Relaxed structures: P63/mmc V2AlC(0001) on P21/c LaTaO4(001)

12 cells of V2AlC(0001) on 2 of LaTaO4(001), with [11-20] along [010]; the film is strained by +1.8% and −3.4% in the plane and +0.5% along its normal. The learned potential PET-MAD placed the film on the substrate, for up to three pairs of terminations. DFT then relaxed up to 6 Å on each side of the interface, with the rest of the substrate held and the rest of the film rigid, and the same atoms of each slab alone.

The interface (24 Al, 24 C, 20 La, 80 O, 20 Ta and 48 V atoms), relaxed in r2SCAN+rVV10:
216
Lattice="5.5612 0 0 0 15.2348 0 0 0 44.8" pbc="T T F"
O 4.674 6.213 7.01
O 4.674 13.83 7.01
La 1.226 5.047 7.388
La 1.226 12.664 7.388
O 2.657 2.759 7.57
O 2.657 10.376 7.57
O 0.158 3.07 7.869
O 2.252 7.516 7.947
O 0.158 10.687 7.869
O 2.252 15.133 7.947
Ta 1.396 1.602 8.303
Ta 1.396 9.219 8.303
Ta 4.119 6.748 8.686
Ta 4.119 14.365 8.686
O 5.136 0.768 8.811
O 5.136 8.386 8.811
O 2.813 5.225 9.076
O 2.813 12.843 9.076
O 5.516 5.518 9.331
O 5.516 13.135 9.331
La 4.088 3.267 9.561
La 4.088 10.884 9.561
O 1.989 1.871 10.041
O 1.989 9.489 10.041
O 3.739 7.113 10.826
O 3.739 14.73 10.826
La 1.544 5.932 11.128
La 1.544 13.55 11.128
O 0.052 3.439 11.415
O 0.052 11.057 11.415
O 2.677 3.899 11.679
O 2.677 11.516 11.679
O 0.508 0.638 12.009
Ta 1.48 2.319 11.995
O 0.508 8.255 12.009
Ta 1.48 9.936 11.995
O 3.252 1.579 12.618
O 3.252 9.197 12.618
Ta 4.26 7.521 12.688
Ta 4.26 15.139 12.688
O 5.469 5.933 12.931
O 5.469 13.55 12.931
O 2.836 6.33 13.171
O 2.836 13.948 13.171
La 4.29 3.959 13.482
La 4.29 11.577 13.482
O 0.921 2.684 13.82
O 0.921 10.301 13.82
O 4.64 0.298 14.614
O 4.64 7.916 14.614
La 1.271 6.64 14.951
La 1.271 14.258 14.951
O 2.725 4.269 15.263
O 2.725 11.887 15.263
O 0.092 4.666 15.502
O 0.092 12.284 15.502
Ta 1.301 3.078 15.746
Ta 1.301 10.696 15.746
O 2.31 1.403 15.816
O 2.31 9.02 15.816
O 5.09 2.352 16.44
O 5.09 9.969 16.44
Ta 4.082 0.676 16.51
Ta 4.082 8.294 16.51
O 2.873 6.706 16.754
O 2.873 14.323 16.754
O 5.506 7.103 16.993
O 5.506 14.72 16.993
La 4.052 4.732 17.305
La 4.052 12.349 17.305
O 1.86 3.456 17.642
O 1.86 11.074 17.642
O 3.702 1.071 18.436
O 3.702 8.688 18.436
La 1.509 7.413 18.773
La 1.509 15.03 18.773
O 0.056 5.042 19.085
O 0.056 12.659 19.085
O 2.689 5.439 19.324
O 2.689 13.056 19.324
O 0.471 2.175 19.638
Ta 1.479 3.851 19.568
O 0.471 9.793 19.638
Ta 1.479 11.468 19.568
O 3.245 3.148 20.264
O 3.229 10.745 20.296
Ta 4.244 1.458 20.397
Ta 4.279 9.074 20.399
O 5.45 15.089 20.54
O 5.49 7.502 20.606
O 2.783 0.29 20.855
O 2.851 7.888 20.85
La 4.286 13.143 21.044
La 4.29 5.518 21.072
O 0.92 4.253 21.447
O 0.843 11.768 21.508
O 4.665 1.776 22.248
O 4.687 9.465 22.327
La 1.182 0.725 22.613
La 1.336 8.267 22.677
O 2.638 13.4 22.817
O 2.742 5.855 22.913
O 0.082 13.831 23.035
O 0.18 6.233 23.073
O 2.341 2.972 23.299
Ta 1.285 4.585 23.328
Ta 1.261 12.203 23.373
O 2.387 10.661 23.535
O 5.162 3.838 23.972
Ta 4.131 9.842 24.369
Ta 3.831 2.359 24.476
O 5.156 11.575 24.456
La 3.998 14.078 24.542
O 2.465 0.781 24.708
La 4.117 6.184 24.707
O 2.971 8.327 24.7
O 0.128 8.655 24.725
O 5.13 0.975 24.824
O 1.925 4.787 25.382
O 1.752 12.882 25.373
V 1.993 1.094 26.611
V 0.374 8.7 26.66
V 4.622 11.262 26.717
V 4.762 1.096 26.827
V 3.262 3.634 26.764
V 0.468 3.692 26.782
V 3.173 8.71 26.767
V 1.907 11.315 26.758
V 1.823 6.094 26.898
V 0.558 13.698 26.906
V 4.609 6.178 27.016
V 3.239 13.693 26.975
C 1.874 2.76 27.834
C 0.463 10.386 27.793
C 0.562 0.208 27.866
C 3.319 0.243 27.878
C 4.67 2.762 27.922
C 1.798 7.858 27.869
C 4.587 7.908 27.933
C 3.244 10.389 27.884
C 0.467 5.279 27.999
C 3.214 5.305 28.024
C 4.682 12.911 27.976
C 1.876 12.889 28.065
V 0.524 1.905 29.023
V 3.262 1.922 29.011
V 1.823 9.532 29.012
V 4.638 9.562 29.012
V 1.853 4.408 29.104
V 4.632 4.421 29.089
V 0.448 7.032 29.075
V 3.204 7.041 29.094
V 0.47 12.005 29.077
V 3.287 12.023 29.093
V 4.689 14.635 29.081
V 1.914 14.654 29.074
Al 1.865 1.029 31.223
Al 4.646 1.029 31.223
Al 0.475 3.568 31.223
Al 3.256 3.568 31.223
Al 1.865 6.107 31.223
Al 4.646 6.107 31.223
Al 0.475 8.646 31.223
Al 3.256 8.646 31.223
Al 1.865 11.185 31.223
Al 4.646 11.185 31.223
Al 0.475 13.724 31.223
Al 3.256 13.724 31.223
V 0.475 1.903 33.38
V 3.256 1.903 33.38
V 1.866 4.442 33.38
V 4.646 4.442 33.38
V 0.475 6.981 33.38
V 3.256 6.981 33.38
V 1.866 9.52 33.38
V 4.646 9.52 33.38
V 0.475 12.059 33.38
V 3.256 12.059 33.38
V 1.866 14.598 33.38
V 4.646 14.598 33.38
C 0.475 0.216 34.522
C 3.255 0.216 34.522
C 1.865 2.755 34.522
C 4.646 2.755 34.522
C 0.475 5.295 34.522
C 3.255 5.295 34.522
C 1.865 7.834 34.522
C 4.646 7.834 34.522
C 0.475 10.373 34.522
C 3.255 10.373 34.522
C 1.865 12.912 34.522
C 4.646 12.912 34.522
V 1.866 1.067 35.653
V 4.646 1.067 35.653
V 0.476 3.606 35.653
V 3.256 3.606 35.653
V 1.866 6.145 35.653
V 4.646 6.145 35.653
V 0.476 8.684 35.653
V 3.256 8.684 35.653
V 1.866 11.223 35.653
V 4.646 11.223 35.653
V 0.476 13.762 35.653
V 3.256 13.762 35.653
Al 0.475 1.93 37.861
Al 3.256 1.93 37.861
Al 1.866 4.469 37.861
Al 4.646 4.469 37.861
Al 0.475 7.008 37.861
Al 3.256 7.008 37.861
Al 1.866 9.548 37.861
Al 4.646 9.548 37.861
Al 0.475 12.087 37.861
Al 3.256 12.087 37.861
Al 1.866 14.626 37.861
Al 4.646 14.626 37.861

The strained slab of P63/mmc V2AlC(0001) alone (24 Al, 24 C and 48 V atoms), relaxed in r2SCAN+rVV10:
96
Lattice="5.5612 0 0 0 15.2348 0 0 0 25.6" pbc="T T F"
V 1.858 1.132 7.289
V 4.639 1.131 7.289
V 0.468 3.67 7.289
V 3.248 3.67 7.289
V 1.858 6.21 7.289
V 4.639 6.209 7.288
V 0.468 8.748 7.289
V 3.248 8.748 7.289
V 1.858 11.288 7.289
V 4.639 11.287 7.288
V 0.468 13.827 7.289
V 3.248 13.827 7.289
C 0.468 0.266 8.348
C 3.249 0.266 8.348
C 1.858 2.805 8.348
C 4.639 2.805 8.348
C 0.468 5.344 8.348
C 3.249 5.345 8.348
C 1.858 7.884 8.348
C 4.639 7.883 8.347
C 0.468 10.423 8.348
C 3.249 10.423 8.348
C 1.858 12.962 8.348
C 4.639 12.962 8.347
V 0.468 1.949 9.508
V 3.249 1.949 9.508
V 1.858 4.488 9.508
V 4.639 4.488 9.508
V 0.468 7.027 9.508
V 3.249 7.027 9.508
V 1.858 9.566 9.508
V 4.639 9.566 9.508
V 0.468 12.105 9.508
V 3.249 12.105 9.508
V 1.858 14.644 9.508
V 4.639 14.644 9.508
Al 1.859 1.067 11.677
Al 4.639 1.067 11.677
Al 0.468 3.606 11.677
Al 3.249 3.606 11.677
Al 1.859 6.145 11.677
Al 4.639 6.145 11.677
Al 0.468 8.684 11.677
Al 3.249 8.684 11.677
Al 1.859 11.223 11.677
Al 4.639 11.223 11.677
Al 0.468 13.762 11.677
Al 3.249 13.762 11.677
V 0.469 1.94 13.834
V 3.249 1.94 13.834
V 1.859 4.48 13.834
V 4.64 4.48 13.834
V 0.469 7.019 13.834
V 3.249 7.019 13.834
V 1.859 9.558 13.834
V 4.64 9.558 13.834
V 0.469 12.097 13.834
V 3.249 12.097 13.834
V 1.859 14.636 13.834
V 4.64 14.636 13.834
C 0.468 0.254 14.976
C 3.248 0.254 14.976
C 1.858 2.793 14.976
C 4.639 2.793 14.976
C 0.468 5.333 14.976
C 3.248 5.333 14.976
C 1.858 7.872 14.976
C 4.639 7.872 14.976
C 0.468 10.411 14.976
C 3.248 10.411 14.976
C 1.858 12.95 14.976
C 4.639 12.95 14.976
V 1.859 1.105 16.107
V 4.64 1.105 16.107
V 0.469 3.644 16.107
V 3.249 3.644 16.107
V 1.859 6.183 16.107
V 4.64 6.183 16.107
V 0.469 8.722 16.107
V 3.249 8.722 16.107
V 1.859 11.261 16.107
V 4.64 11.261 16.107
V 0.469 13.8 16.107
V 3.249 13.8 16.107
Al 0.469 1.968 18.315
Al 3.249 1.968 18.315
Al 1.859 4.507 18.315
Al 4.64 4.507 18.315
Al 0.469 7.046 18.315
Al 3.249 7.046 18.315
Al 1.859 9.586 18.315
Al 4.64 9.586 18.315
Al 0.469 12.125 18.315
Al 3.249 12.125 18.315
Al 1.859 14.664 18.315
Al 4.64 14.664 18.315

The interface (24 Al, 24 C, 20 La, 80 O, 20 Ta and 48 V atoms), relaxed in r2SCAN+rVV10:
216
Lattice="5.5612 0 0 0 15.2348 0 0 0 44.8" pbc="T T F"
O 4.674 6.213 6.606
O 4.674 13.83 6.606
La 1.226 5.047 6.984
La 1.226 12.664 6.984
O 2.657 2.759 7.166
O 2.657 10.376 7.166
O 0.158 3.07 7.466
O 2.252 7.516 7.543
O 0.158 10.687 7.466
O 2.252 15.133 7.543
Ta 1.396 1.602 7.9
Ta 1.396 9.219 7.9
Ta 4.119 6.748 8.282
Ta 4.119 14.365 8.282
O 5.136 0.768 8.407
O 5.136 8.386 8.407
O 2.813 5.225 8.672
O 2.813 12.843 8.672
O 5.516 5.518 8.927
O 5.516 13.135 8.927
La 4.088 3.267 9.157
La 4.088 10.884 9.157
O 1.989 1.871 9.638
O 1.989 9.489 9.638
O 3.739 7.113 10.422
O 3.739 14.73 10.422
La 1.544 5.932 10.724
La 1.544 13.55 10.724
O 0.052 3.439 11.011
O 0.052 11.057 11.011
O 2.677 3.899 11.276
O 2.677 11.516 11.276
O 0.508 0.638 11.605
Ta 1.48 2.319 11.591
O 0.508 8.255 11.605
Ta 1.48 9.936 11.591
O 3.252 1.579 12.214
O 3.252 9.197 12.214
Ta 4.26 7.521 12.284
Ta 4.26 15.139 12.284
O 5.469 5.933 12.528
O 5.469 13.55 12.528
O 2.836 6.33 12.767
O 2.836 13.948 12.767
La 4.29 3.959 13.079
La 4.29 11.577 13.079
O 0.921 2.684 13.416
O 0.921 10.301 13.416
O 4.64 0.298 14.21
O 4.64 7.916 14.21
La 1.271 6.64 14.547
La 1.271 14.258 14.547
O 2.725 4.269 14.859
O 2.725 11.887 14.859
O 0.092 4.666 15.098
O 0.092 12.284 15.098
Ta 1.301 3.078 15.342
Ta 1.301 10.696 15.342
O 2.31 1.403 15.412
O 2.31 9.02 15.412
O 5.09 2.352 16.036
O 5.09 9.969 16.036
Ta 4.082 0.676 16.106
Ta 4.082 8.294 16.106
O 2.873 6.706 16.35
O 2.873 14.323 16.35
O 5.506 7.103 16.589
O 5.506 14.72 16.589
La 4.052 4.732 16.901
La 4.052 12.349 16.901
O 1.86 3.456 17.239
O 1.86 11.074 17.239
O 3.702 1.071 18.032
O 3.702 8.688 18.032
La 1.509 7.413 18.37
La 1.509 15.03 18.37
O 0.056 5.042 18.681
O 0.056 12.659 18.681
O 2.689 5.439 18.921
O 2.689 13.056 18.921
O 0.471 2.175 19.235
Ta 1.479 3.851 19.164
O 0.471 9.793 19.235
Ta 1.479 11.468 19.164
O 3.272 3.115 19.831
O 3.271 10.745 19.838
Ta 4.268 1.43 19.882
Ta 4.249 9.049 19.872
O 5.457 15.096 20.141
O 5.439 7.478 20.159
O 2.853 0.269 20.435
O 2.812 7.923 20.415
La 4.323 5.44 20.726
La 4.284 13.085 20.73
O 0.968 4.237 21.064
O 0.937 11.848 21.065
O 4.73 1.913 21.825
O 4.662 9.499 21.823
La 1.323 0.58 22.245
La 1.282 8.208 22.235
O 2.749 5.861 22.497
O 2.675 13.464 22.595
O 0.052 13.871 22.622
O 0.137 6.21 22.698
O 2.414 3.031 23.006
Ta 1.384 4.625 23.084
O 2.292 10.676 23.149
Ta 1.244 12.265 23.083
Ta 4.2 2.186 23.632
Ta 4.12 9.803 23.606
O 4.95 11.572 23.616
O 5.158 3.915 23.766
O 2.964 0.724 23.921
O 2.912 8.316 23.897
O 5.505 0.996 24.223
O 5.455 8.668 24.238
La 4.132 6.416 24.368
La 4.141 14.031 24.379
O 1.978 5.096 24.932
O 1.35 12.825 24.977
Al 2.173 4.959 26.759
Al 1.037 12.683 26.777
Al 3.673 2.521 27.114
Al 2.359 10.156 27.18
Al 5.117 10.159 27.183
Al 2.348 0.034 27.295
Al 0.917 2.5 27.25
Al 4.984 5.136 27.3
Al 0.891 7.591 27.259
Al 3.678 7.638 27.349
Al 3.834 12.694 27.31
Al 5.107 15.224 27.312
V 0.923 4.208 29.321
V 2.318 11.826 29.321
V 2.317 1.658 29.387
V 5.075 1.669 29.367
V 3.671 4.198 29.351
V 2.307 6.711 29.372
V 5.09 6.749 29.43
V 0.936 9.265 29.368
V 3.713 9.293 29.381
V 5.131 11.81 29.365
V 0.927 14.332 29.369
V 3.711 14.361 29.427
C 0.918 0.791 30.495
C 3.703 0.804 30.531
C 2.297 3.338 30.498
C 5.086 3.351 30.478
C 0.92 5.866 30.511
C 3.696 5.868 30.517
C 2.319 8.405 30.5
C 5.101 8.427 30.524
C 0.946 10.947 30.495
C 3.714 10.971 30.489
C 2.317 13.484 30.509
C 5.106 13.486 30.52
V 0.911 2.483 31.635
V 3.702 2.487 31.644
V 2.307 5.01 31.643
V 5.09 5.008 31.641
V 2.326 10.1 31.637
V 5.104 10.102 31.644
V 0.934 12.627 31.645
V 3.709 12.627 31.643
V 0.933 7.558 31.655
V 3.702 7.559 31.653
V 2.305 15.173 31.654
V 5.102 15.177 31.654
Al 2.315 1.593 33.797
Al 5.095 1.593 33.797
Al 0.924 4.132 33.797
Al 3.705 4.132 33.797
Al 2.315 6.671 33.797
Al 5.095 6.671 33.797
Al 0.924 9.21 33.797
Al 3.705 9.21 33.797
Al 2.315 11.749 33.797
Al 5.095 11.749 33.797
Al 0.924 14.289 33.797
Al 3.705 14.289 33.797
V 0.927 2.467 35.96
V 3.707 2.467 35.96
V 2.317 5.007 35.96
V 5.098 5.007 35.96
V 0.927 7.546 35.96
V 3.707 7.546 35.96
V 2.317 10.085 35.96
V 5.098 10.085 35.96
V 0.927 12.624 35.96
V 3.707 12.624 35.96
V 2.317 15.163 35.96
V 5.098 15.163 35.96
C 0.925 0.779 37.108
C 3.706 0.779 37.108
C 2.315 3.318 37.108
C 5.096 3.318 37.108
C 0.925 5.857 37.108
C 3.706 5.857 37.108
C 2.315 8.397 37.108
C 5.096 8.397 37.108
C 0.925 10.936 37.108
C 3.706 10.936 37.108
C 2.315 13.475 37.108
C 5.096 13.475 37.108
V 2.313 1.635 38.185
V 5.093 1.635 38.185
V 0.923 4.174 38.185
V 3.703 4.174 38.185
V 2.313 6.713 38.185
V 5.093 6.713 38.185
V 0.923 9.252 38.185
V 3.703 9.252 38.185
V 2.313 11.791 38.185
V 5.093 11.791 38.185
V 0.923 14.33 38.185
V 3.703 14.33 38.185

The strained slab of P63/mmc V2AlC(0001) alone (24 Al, 24 C and 48 V atoms), relaxed in r2SCAN+rVV10:
96
Lattice="5.5612 0 0 0 15.2348 0 0 0 25.6" pbc="T T F"
Al 2.32 0.025 7.344
Al 5.1 0.025 7.344
Al 0.929 2.564 7.344
Al 3.71 2.564 7.344
Al 2.32 5.103 7.344
Al 5.1 5.103 7.344
Al 0.929 7.642 7.344
Al 3.71 7.642 7.344
Al 2.32 10.181 7.344
Al 5.1 10.181 7.344
Al 0.929 12.721 7.344
Al 3.71 12.721 7.344
V 2.319 1.7 9.497
V 5.1 1.7 9.497
V 0.929 4.239 9.497
V 3.71 4.239 9.497
V 2.319 6.779 9.497
V 5.1 6.779 9.497
V 0.929 9.318 9.497
V 3.71 9.318 9.497
V 2.319 11.857 9.497
V 5.1 11.857 9.497
V 0.929 14.396 9.497
V 3.71 14.396 9.497
C 0.929 0.839 10.635
C 3.71 0.839 10.635
C 2.319 3.378 10.635
C 5.1 3.378 10.635
C 0.929 5.917 10.635
C 3.71 5.917 10.635
C 2.319 8.456 10.635
C 5.1 8.456 10.635
C 0.929 10.995 10.635
C 3.71 10.995 10.635
C 2.319 13.534 10.635
C 5.1 13.534 10.635
V 0.929 2.52 11.775
V 3.71 2.52 11.775
V 2.32 5.059 11.775
V 5.1 5.059 11.775
V 0.929 7.598 11.775
V 3.71 7.598 11.775
V 2.32 10.137 11.775
V 5.1 10.137 11.775
V 0.929 12.677 11.775
V 3.71 12.677 11.775
V 2.32 15.216 11.775
V 5.1 15.216 11.775
Al 2.319 1.635 13.924
Al 5.099 1.635 13.924
Al 0.929 4.174 13.924
Al 3.709 4.174 13.924
Al 2.319 6.713 13.924
Al 5.099 6.713 13.924
Al 0.929 9.253 13.924
Al 3.709 9.253 13.924
Al 2.319 11.792 13.924
Al 5.099 11.792 13.924
Al 0.929 14.331 13.924
Al 3.709 14.331 13.924
V 0.931 2.51 16.087
V 3.711 2.51 16.087
V 2.321 5.049 16.087
V 5.102 5.049 16.087
V 0.931 7.588 16.087
V 3.711 7.588 16.087
V 2.321 10.127 16.087
V 5.102 10.127 16.087
V 0.931 12.666 16.087
V 3.711 12.666 16.087
V 2.321 15.205 16.087
V 5.102 15.205 16.087
C 0.929 0.822 17.235
C 3.71 0.822 17.235
C 2.32 3.361 17.235
C 5.1 3.361 17.235
C 0.929 5.9 17.235
C 3.71 5.9 17.235
C 2.32 8.439 17.235
C 5.1 8.439 17.235
C 0.929 10.978 17.235
C 3.71 10.978 17.235
C 2.32 13.517 17.235
C 5.1 13.517 17.235
V 2.317 1.677 18.312
V 5.098 1.677 18.312
V 0.927 4.216 18.312
V 3.707 4.216 18.312
V 2.317 6.755 18.312
V 5.098 6.755 18.312
V 0.927 9.294 18.312
V 3.707 9.294 18.312
V 2.317 11.834 18.312
V 5.098 11.834 18.312
V 0.927 14.373 18.312
V 3.707 14.373 18.312
